Relaxed structures: amorphous Zr42Al23Hf18Si17 oxide

A learned potential made each cell by melting and quenching, and DFT then relaxed it at 0 K.

A cell of the glass, with its volume free (Al8Hf6O66Si6Zr15), relaxed in r2SCAN+rVV10:
101
Lattice="10.6346 0 0 0 10.6346 0 0 0 10.6346" pbc="T T T"
Zr 0.293 10.608 0.201
O 6.68 2.222 0.314
Si 5.132 2.616 0.743
Al 1.308 7.309 0.745
O 8.908 0.993 1.086
O 4.887 4.183 1.074
Zr 6.634 5.46 1.094
Hf 6.9 0.206 1.444
O 9.877 3.476 1.371
O 10.543 6.533 1.498
O 5.518 9.049 1.521
O 2.295 4.627 1.607
O 0.821 1.056 1.863
O 4.813 1.531 1.897
O 2.536 7.376 1.964
O 10.522 9.246 1.968
O 5.102 6.429 2.1
O 7.57 6.869 2.294
Al 9.975 1.974 2.373
O 7.369 4.193 2.525
Zr 0.414 4.77 2.55
Zr 9.304 7.749 2.646
O 2.862 9.888 2.729
O 7.693 9.346 2.791
Hf 3.519 5.454 3.029
O 7.116 1.104 3.223
Si 2.845 8.328 3.234
Zr 5.958 8.03 3.289
Zr 0.82 10.317 3.502
Hf 3.914 0.916 3.557
O 10.571 3.171 3.719
O 9.751 0.825 3.79
O 4.341 3.858 3.897
O 9.654 5.916 3.925
O 1.704 5.483 4.024
O 3.996 7.499 3.993
O 2.056 1.336 4.18
O 4.991 10.036 4.208
Zr 7.785 4.869 4.27
O 1.602 8.418 4.269
O 9.359 8.691 4.47
Zr 8.029 10.574 4.507
O 6.391 6.255 4.646
O 4.566 1.714 5.324
Si 4.989 3.292 5.273
O 6.641 3.394 5.324
O 6.665 8.714 5.364
Zr 0.639 2.114 5.488
O 0.703 10.311 5.576
O 9.072 4.116 5.808
Hf 0.1 5.312 5.861
Si 9.336 8.138 5.997
O 6.971 0.75 6.076
O 1.273 3.827 6.134
Al 1.622 8.779 6.08
Al 6.526 7.058 6.246
O 0.185 7.492 6.189
Zr 5.352 10.239 6.292
O 9.503 1.382 6.421
O 8.336 6.944 6.407
O 3.402 9.184 6.447
O 4.476 4.258 6.479
O 9.09 9.512 6.808
Zr 7.941 2.567 6.924
O 4.987 7.201 7.033
Al 0.009 0.007 7.288
O 2.35 7.064 7.34
O 1.193 1.389 7.389
O 6.732 5.454 7.447
Si 3.688 7.935 7.524
O 1.078 9.231 7.741
Si 5.393 4.532 7.796
O 4.568 0.664 7.917
O 10.368 5.643 7.887
O 6.078 3.064 8.094
O 6.365 9.153 8.107
O 8.775 3.579 8.441
Zr 0.662 7.441 8.593
O 7.533 1.117 8.714
Zr 8.423 5.778 8.671
Hf 8.18 9.751 8.718
O 9.188 7.699 8.937
Al 1.441 1.989 8.985
O 4.579 5.167 9.017
O 3.859 8.688 9.041
O 9.985 10.53 9.001
Al 5.744 1.546 9.055
O 2.026 3.588 9.055
Al 3.697 10.538 9.279
O 2.156 0.532 9.828
O 0.013 2.014 9.995
O 4.307 2.444 10.004
O 1.842 6.297 10.033
O 6.615 6.806 10.092
O 5.263 0.064 10.218
Zr 3.066 4.615 10.191
Hf 5.751 8.576 10.16
Zr 8.823 2.775 10.344
O 0.895 8.643 10.348
O 8.188 4.817 10.467
O 7.588 9.46 10.6

A cell of the glass, with its volume free (Al8Hf6O64Si6Zr14), relaxed in r2SCAN+rVV10:
98
Lattice="10.5544 0 0 0 10.5544 0 0 0 10.5544" pbc="T T T"
Si 4.057 2.025 0.029
O 9.018 2.622 0.215
O 0.517 6.681 0.403
O 8.661 7.763 0.433
O 3.669 0.601 0.63
O 7.271 5.634 0.595
Hf 5.769 4.384 0.734
Al 6.987 7.427 0.835
O 6.983 0.738 0.953
Hf 9.044 0.967 1.209
O 2.548 5.456 1.186
O 3.665 3.012 1.294
O 10.42 9.813 1.273
O 3.89 8.676 1.617
O 9.724 4.804 1.89
O 5.032 5.244 2.303
Hf 0.939 6.004 2.327
O 6.387 3.125 2.369
O 0.092 1.591 2.539
O 6.784 7.83 2.528
Zr 2.094 2.033 2.589
Al 3.338 4.862 2.683
Si 0.574 9.528 2.734
O 2.083 10.176 2.742
Zr 6.336 1.179 2.835
O 1.695 3.969 2.915
Si 3.634 9.565 2.906
O 0.566 7.935 2.993
O 4.547 0.336 3.107
O 8.266 0.804 3.154
Si 9.148 4.711 3.429
O 7.628 5.449 3.434
O 2.67 6.358 3.482
Si 6.915 6.961 3.859
O 10.171 5.836 4.025
O 10.343 10.028 4.045
Al 9.717 1.238 4.111
Hf 5.91 4.253 4.09
O 9.031 3.266 4.164
O 3.923 4.128 4.299
O 2.376 1.896 4.435
O 3.8 8.817 4.376
O 5.547 6.412 4.565
O 6.126 2.151 4.804
O 7.953 7.517 4.99
Zr 10.288 7.786 5.085
Al 2.513 3.417 5.381
Zr 3.345 6.602 5.353
O 6.149 9.578 5.405
O 1.977 5.104 5.745
Si 4.583 9.396 5.738
O 9.322 1.248 5.824
O 6.98 4.435 5.803
O 1.642 7.833 5.821
Al 5.095 1.674 6.169
O 4.049 0.276 6.286
Zr 8.031 2.709 6.367
O 9.963 6.369 6.449
Al 7.508 8.982 6.395
O 9.308 9.033 6.368
O 3.793 2.809 6.548
O 1.228 2.888 6.638
O 4.135 8.222 6.789
O 1.112 10.349 6.867
O 4.269 5.668 7.026
Zr 8.024 5.905 6.976
O 9.24 4.098 7.08
Hf 0.658 4.869 7.3
O 6.835 7.619 7.334
O 6.151 2.202 7.499
Zr 2.18 1.328 7.65
O 7.622 10.31 7.618
Zr 9.724 0.07 7.704
Zr 1.803 8.558 7.844
Zr 4.573 3.949 8.142
O 8.638 1.971 8.262
O 6.378 5.133 8.31
O 1.211 6.634 8.251
O 2.489 4.436 8.442
Zr 5.302 6.908 8.402
O 8.74 6.25 8.761
O 0.521 1.464 8.86
O 0.068 9.014 8.878
O 2.745 10.072 8.857
O 3.43 2.237 9.116
Zr 6.97 0.921 9.244
O 5.437 10.347 9.2
Al 9.917 2.73 9.259
O 3.338 7.621 9.27
O 0.041 4.345 9.382
Zr 2.332 5.857 9.807
O 4.467 5.212 9.894
O 8.826 10.471 9.957
O 5.605 2.586 10.185
O 5.773 7.894 10.217
Hf 4.101 9.347 10.235
Al 9.746 8.956 10.373
Zr 9.333 5.691 10.475

A cell of the glass, with its volume free (Al8Hf6O66Si6Zr15), relaxed in r2SCAN+rVV10:
101
Lattice="10.8726 0 0 0 10.8726 0 0 0 10.8726" pbc="T T T"
O 1.64 0.676 0.085
O 9.103 2.151 0.537
Zr 8.048 6.289 0.507
O 3.927 1.587 0.586
O 1.527 3.326 0.726
Al 10.492 8.184 0.694
O 3.681 9.605 0.761
O 6.376 2.282 0.975
O 4.526 4.488 1.041
O 10.015 6.385 0.981
O 2.189 6.476 1.02
O 10.51 9.983 0.986
Al 2.163 1.813 1.433
Hf 0.616 5.023 1.431
O 6.478 7.092 1.504
Zr 5.302 8.9 1.54
O 7.344 4.734 1.653
Zr 8.228 3.03 2.18
O 0.608 8.139 2.175
O 10.026 3.984 2.292
Zr 5.303 5.656 2.426
O 0.837 1.167 2.537
O 4.206 7.467 2.471
Zr 5.181 1.607 2.593
O 5.844 10.509 2.643
O 3.162 1.907 2.979
Zr 0.285 10.026 2.96
Zr 2.252 7.376 3.176
O 7.405 1.504 3.317
O 0.926 5.673 3.284
O 9.165 9.936 3.502
O 2.247 9.418 3.589
O 5.609 3.423 3.666
O 3.573 5.443 3.719
O 8.846 6.619 4.155
O 6.755 8.38 4.173
O 8.476 3.659 4.309
Hf 10.218 4.748 4.259
Zr 7.468 10.329 4.256
Zr 1.592 1.719 4.448
O 6.153 5.86 4.39
Si 7.322 6.942 4.686
O 0.526 0.055 4.836
O 5.375 1.129 4.809
O 0.533 3.28 4.767
O 0.614 7.957 4.818
Hf 7.055 2.577 5.141
Zr 4.474 4.6 5.205
O 3.455 2.835 5.586
O 3.38 8.056 5.561
O 2.914 0.389 5.709
Zr 1.783 9.454 5.689
O 7.927 0.925 5.9
Si 4.167 1.385 5.872
Zr 9.854 7.644 5.929
O 10.483 5.676 5.992
O 8.197 9.327 6.097
O 7.669 6.946 6.34
O 6.246 3.956 6.419
O 3.771 5.647 6.815
O 10.694 9.382 6.783
O 10.505 1.526 6.883
Hf 9.254 10.781 7.227
O 4.86 1.333 7.314
Al 6.946 8.463 7.274
O 5.416 9.562 7.339
Zr 3.856 7.741 7.41
Al 10.822 5.357 7.681
O 2.086 8.779 7.706
O 9.622 4.043 7.9
O 10.539 7.135 7.933
O 5.813 7.169 7.901
O 1.466 4.522 7.988
Si 10.067 2.511 8.078
Zr 6.574 5.181 8.153
Si 5.033 0.01 8.264
Al 3.201 4.919 8.348
Al 0.451 8.711 8.463
O 7.97 9.282 8.52
O 8.834 1.534 8.647
O 10.517 10.247 9.03
O 3.643 10.606 8.998
O 4.869 4.967 9.1
O 2.885 6.604 9.139
O 6.112 0.521 9.333
O 0.228 2.398 9.349
O 6.663 3.342 9.388
O 3.112 3.368 9.374
O 7.842 5.844 9.508
Al 1.417 3.614 9.74
Hf 7.459 1.683 10.19
O 0.841 5.32 10.184
O 0.837 8.017 10.17
Si 7.799 9.327 10.159
Si 1.798 6.686 10.332
Hf 4.848 3.328 10.436
Al 3.256 0.061 10.638
Zr 10.454 0.628 10.603
O 6.312 8.996 10.627
O 8.34 10.753 10.676
O 8.813 8.236 10.844

A cell of the glass, with its volume free (Al8Hf7O66Si6Zr14), relaxed in r2SCAN+rVV10:
101
Lattice="10.5577 0 0 0 10.5577 0 0 0 10.5577" pbc="T T T"
Si 0.648 6.924 0.025
O 4.487 3.555 0.067
O 2.192 7.304 0.539
O 6.811 2.088 0.628
Si 6.577 6.122 0.608
Hf 3.414 5.667 0.713
O 7.756 7.155 0.772
Zr 1.651 9.551 0.84
O 5.107 6.681 0.959
O 8.994 9.385 1.013
O 5.292 9.878 1.171
O 1.619 4.768 1.276
Zr 7.352 0.01 1.433
O 10.377 6.634 1.385
Zr 1.893 2.767 1.546
Hf 8.535 3.173 1.647
O 1.083 0.718 1.705
O 6.75 4.822 1.66
Zr 5.347 2.825 1.823
O 3.602 1.653 1.992
O 10.515 2.932 2.322
O 4.01 4.33 2.298
Hf 8.875 7.763 2.306
O 2.658 9.142 2.516
O 8.548 1.335 2.728
O 5.981 1.049 2.906
O 8.845 4.8 2.858
Hf 4.274 10.469 2.937
Zr 0.329 5.143 3.124
O 7.515 9.275 3.064
O 10.442 9.309 3.211
O 6.936 3.279 3.289
Hf 10.413 0.774 3.377
Si 7.146 5.101 3.447
O 7.313 6.791 3.424
O 2.824 6.294 3.532
O 2.067 3.869 3.645
Si 3.601 4.858 3.796
O 4.667 8.568 3.849
O 10.134 6.901 3.864
Al 3.004 8 3.878
O 5.399 5.261 4.079
Hf 7.372 1.529 4.539
O 3.676 0.533 4.702
Zr 6.549 8.463 4.656
O 0.866 1.563 4.876
O 9.185 0.116 5.011
O 0.057 4.374 5.1
O 7.605 4.865 5.102
Zr 10.111 8.533 5.15
O 6.41 10.515 5.189
O 3.709 4.154 5.284
O 1.992 8.428 5.253
O 8.74 2.507 5.743
Zr 1.825 3.199 5.736
O 5.914 2.394 5.782
O 8.218 8.167 5.771
Al 9.06 4.245 5.897
Zr 5.691 4.431 5.993
Zr 4.723 0.551 6.346
O 5.353 8.899 6.466
O 4.148 6.604 6.61
O 10.155 6.924 6.566
O 0.434 9.642 6.73
Zr 9.879 1.041 6.793
Si 1.927 8.902 6.836
O 3.259 2.029 7.007
O 6.58 6.558 6.96
O 1.774 4.938 7.114
Al 8.396 6.92 7.14
Si 5.292 7.525 7.309
O 0.841 2.316 7.356
O 2.953 10.053 7.364
O 8.715 5.066 7.475
O 4.59 4.244 7.631
Al 3.321 5.501 7.667
Al 0.749 6.282 7.675
O 8.35 0.124 7.834
O 1.938 7.606 7.789
O 9.046 2.527 8.346
O 5.3 0.678 8.501
Zr 2.197 1.23 8.509
O 6.673 3.274 8.589
O 8.591 7.873 8.597
O 0.242 0.47 8.917
Al 8.204 4.204 8.933
O 5.1 7.954 8.858
Zr 7.298 1.407 9.036
Al 5.278 4.278 9.235
O 3.696 5.598 9.361
O 0.406 5.957 9.352
Zr 9.138 9.47 9.461
Al 10.163 2.135 9.703
O 6.698 5.359 9.711
Hf 4.981 9.685 9.758
O 7.037 10.032 9.968
O 1.363 2.455 10.123
O 2.974 10.332 10.105
O 0.35 8.514 10.154
O 9.152 3.807 10.421
O 8.919 1.149 10.548

A cell of the glass, with its volume free (Al8Hf6O66Si6Zr15), relaxed in r2SCAN+rVV10:
101
Lattice="10.6232 0 0 0 10.6232 0 0 0 10.6232" pbc="T T T"
O 2.617 4.465 0.156
Al 9.482 8.639 0.178
O 5.364 4.455 0.427
O 2.564 6.934 0.398
Si 6.015 5.93 0.542
O 9.734 6.976 0.616
Zr 9.388 4.873 0.697
O 7.009 0.829 0.801
Zr 6.614 2.767 0.845
O 6.235 8.905 0.846
O 0.103 3.084 0.892
O 7.563 5.913 0.878
Zr 2.783 0.505 1.076
Al 10.314 1.379 1.087
O 4.243 2.141 1.065
O 0.845 0.102 1.509
Zr 2.076 5.488 1.826
O 3.472 9.26 1.765
O 5.413 6.689 1.878
O 9.118 8.971 1.915
O 8.273 3.354 2.001
O 0.136 5.574 2.363
Al 9.995 7.236 2.375
O 9.468 0.99 2.58
Zr 6.983 8.168 2.61
O 3.208 4.211 2.879
O 0.694 8.274 2.857
O 3.127 1.077 3.034
Al 3.969 2.624 2.955
Al 10.431 9.953 3.018
O 5.574 3.371 3.06
Si 8.832 2.389 3.171
O 3.135 6.662 3.215
O 8.585 6.938 3.474
Zr 2.585 8.608 3.537
O 6.895 9.818 3.502
Zr 4.906 5.444 3.587
O 9.998 3.146 3.926
O 7.557 1.875 4.013
O 7.053 4.983 4.206
O 1.281 10.373 4.181
O 5.803 7.442 4.342
O 9.547 9.65 4.613
Al 2.967 0.731 4.79
Si 8.255 5.923 4.765
O 3.894 2.369 4.964
O 3.618 9.624 4.976
Zr 7.719 0.023 5.106
Hf 6.215 3.053 5.145
O 9.718 5.437 5.328
O 4.63 4.794 5.424
O 1.922 7.704 5.363
O 6.084 1.049 5.808
O 9.471 1.266 5.831
O 1.345 4.089 5.79
Zr 9.988 3.255 5.919
Si 6.394 7.741 5.87
Hf 0.96 6.099 5.992
O 7.713 6.827 5.998
Hf 0.246 10.525 5.989
O 7.963 3.534 6.112
O 1.96 1.083 6.22
O 6.776 9.238 6.246
Zr 3.322 3.717 6.656
Hf 3.375 8.387 6.798
O 5.204 7.265 6.93
O 2.622 5.856 7.029
O 5.669 3.086 7.101
O 1.507 9.279 7.415
O 9.63 9.451 7.488
O 4.016 10.15 7.453
Hf 5.638 0.952 7.801
O 0.346 6.966 7.757
O 9.666 3.438 7.959
O 0.303 0.94 8.062
O 7.719 1.107 8.064
O 3.761 1.994 8.084
Zr 7.501 3.478 8.201
Si 0.201 8.538 8.16
Zr 2.338 0.524 8.323
O 6.943 5.329 8.278
Al 5.404 6.067 8.294
O 1.971 3.722 8.388
O 4.16 4.83 8.575
Al 9.187 0.299 8.691
O 3.252 7.629 8.716
Zr 2.128 5.776 9.147
Zr 0.344 2.939 9.416
O 5.714 10.194 9.376
O 5.862 2.454 9.504
O 0.212 8.865 9.716
O 0.215 5.036 9.847
Hf 3.878 3.172 9.864
O 5.462 6.85 9.916
O 8.291 9.631 9.91
O 3.031 10.005 9.975
O 9.718 1.223 10.119
O 2.125 1.75 10.082
O 8.142 3.611 10.203
Si 6.821 10.117 10.533
Zr 4.004 8.329 10.563

A cell of the glass, with its volume free (Al8Hf6O66Si6Zr15), relaxed in r2SCAN+rVV10:
101
Lattice="10.7227 0 0 0 10.7227 0 0 0 10.7227" pbc="T T T"
Hf 5.641 5.092 0.018
O 5.239 7.031 0.28
Al 1.2 6.846 0.743
O 4.576 3.519 0.83
Hf 8.707 7.136 0.753
O 0.891 10.559 0.794
O 0.875 5.195 1.098
O 2.709 7.592 1.063
O 10.654 8.036 1.134
O 8.932 2.989 1.234
Zr 5.847 8.899 1.176
O 1.845 2.73 1.4
Zr 2.653 0.693 1.707
O 4.01 9.932 1.669
Si 1.282 4.05 2.142
O 6.262 5.064 2.111
Si 0.16 9.483 2.108
O 9.429 10.23 2.073
O 7.396 7.859 2.211
O 9.057 5.87 2.289
O 6.677 10.351 2.444
Zr 8.189 4.199 2.583
Al 3.13 8.534 2.553
Hf 4.61 3.683 2.764
O 4.807 7.858 2.752
O 1.711 9.725 2.798
O 3.99 1.736 2.991
O 2.597 4.557 2.982
O 0.121 3.828 3.261
O 6.303 2.832 3.541
Hf 8.276 9.438 3.504
O 10.311 8.654 3.61
Hf 6.107 6.709 3.665
Zr 5.637 0.693 3.818
O 2.349 7.488 3.869
O 4.593 5.313 4.027
O 0.26 1.297 4.095
Al 2.926 5.848 4.173
O 8.743 2.962 4.27
Si 10.342 2.755 4.377
O 4.521 9.961 4.398
O 7.391 5.255 4.633
O 7.545 7.877 4.682
O 7.557 0.068 4.849
Hf 0.673 7.863 5.178
O 9.989 6.569 5.28
Zr 6.965 3.363 5.515
O 1.85 5.637 5.513
Al 8.312 6.551 5.538
O 5.054 7.223 5.52
O 2.805 1.695 5.695
Al 4.541 8.913 5.776
O 5.882 1.564 5.917
Zr 1.019 0.975 5.987
O 0.082 2.931 5.966
O 0.14 9.74 5.99
O 5.235 4.105 6.375
O 2.978 9.228 6.535
Al 6.925 0.095 6.558
O 5.785 9.505 6.807
Zr 4.085 2.452 7.008
O 8.239 3.539 6.967
O 7.597 6.384 7.141
Zr 5.325 6.065 7.238
O 0.627 7.354 7.316
O 8.225 9.598 7.262
Zr 1.547 5.319 7.391
Al 9.849 10.062 7.398
O 10.063 1.124 7.561
Al 9.809 2.963 7.643
O 2.512 3.603 7.831
O 3.369 6.3 7.817
O 1.629 0.287 7.938
Si 2.987 10.101 7.918
O 4.124 0.56 7.968
O 10.39 4.685 7.952
O 6.779 0.584 8.336
O 5.368 7.626 8.545
Zr 8.362 5.189 8.691
Zr 6.746 9.125 8.702
O 6.237 4.982 8.807
Si 0.116 7.688 8.812
O 10.516 9.291 8.877
O 4.61 2.869 8.964
O 2.948 9.146 9.2
O 8.876 3.212 9.298
O 9.511 6.908 9.396
O 0.98 2.49 9.63
Zr 0.417 0.64 9.735
Zr 5.411 1.169 9.729
O 1.311 6.959 9.681
Zr 3.584 7.308 9.721
Zr 2.848 3.238 10.057
O 5.468 9.899 10.149
O 3.531 5.228 10.157
O 9.254 0.876 10.263
O 7.559 8.51 10.487
O 3.388 1.243 10.627
Si 8.483 2.256 10.578
O 6.865 2.133 10.717
O 7.779 5.512 10.678
